Relaxed crystal structures

TaRu2Pt (P4/mmm), relaxed in r2SCAN:
{"group": "P4/mmm", "cell": {"a": 3.914, "c": 3.852}, "sites": [["Ta", "1a", 0, 0, 0], ["Ru", "2e", 0, 0.5, 0.5], ["Pt", "1c", 0.5, 0.5, 0]]}

ZrTaRu2 (P4/mmm), relaxed in r2SCAN:
{"group": "P4/mmm", "cell": {"a": 3.169, "c": 6.584}, "sites": [["Zr", "1a", 0, 0, 0], ["Ta", "1b", 0, 0, 0.5], ["Ru", "2h", 0.5, 0.5, 0.2655]]}

Ir2TaGa (P4/mmm), relaxed in r2SCAN:
{"group": "P4/mmm", "cell": {"a": 2.896, "c": 7.052}, "sites": [["Ir", "2g", 0, 0, 0.2691], ["Ta", "1c", 0.5, 0.5, 0], ["Ga", "1d", 0.5, 0.5, 0.5]]}

CaTaRh2 (P4/mmm), relaxed in r2SCAN:
{"group": "P4/mmm", "cell": {"a": 3.157, "c": 7.345}, "sites": [["Ca", "1a", 0, 0, 0], ["Ta", "1b", 0, 0, 0.5], ["Rh", "2h", 0.5, 0.5, 0.3012]]}

MgTaRh2 (P4/mmm), relaxed in r2SCAN:
{"group": "P4/mmm", "cell": {"a": 3.186, "c": 6.153}, "sites": [["Mg", "1a", 0, 0, 0], ["Ta", "1b", 0, 0, 0.5], ["Rh", "2h", 0.5, 0.5, 0.263]]}

MgHfRh2 (P4/mmm), relaxed in r2SCAN:
{"group": "P4/mmm", "cell": {"a": 3.209, "c": 6.232}, "sites": [["Mg", "1a", 0, 0, 0], ["Hf", "1b", 0, 0, 0.5], ["Rh", "2h", 0.5, 0.5, 0.2527]]}

SrTaRh2 (P4/mmm), relaxed in r2SCAN:
{"group": "P4/mmm", "cell": {"a": 3.196, "c": 7.633}, "sites": [["Sr", "1a", 0, 0, 0], ["Ta", "1b", 0, 0, 0.5], ["Rh", "2h", 0.5, 0.5, 0.312]]}
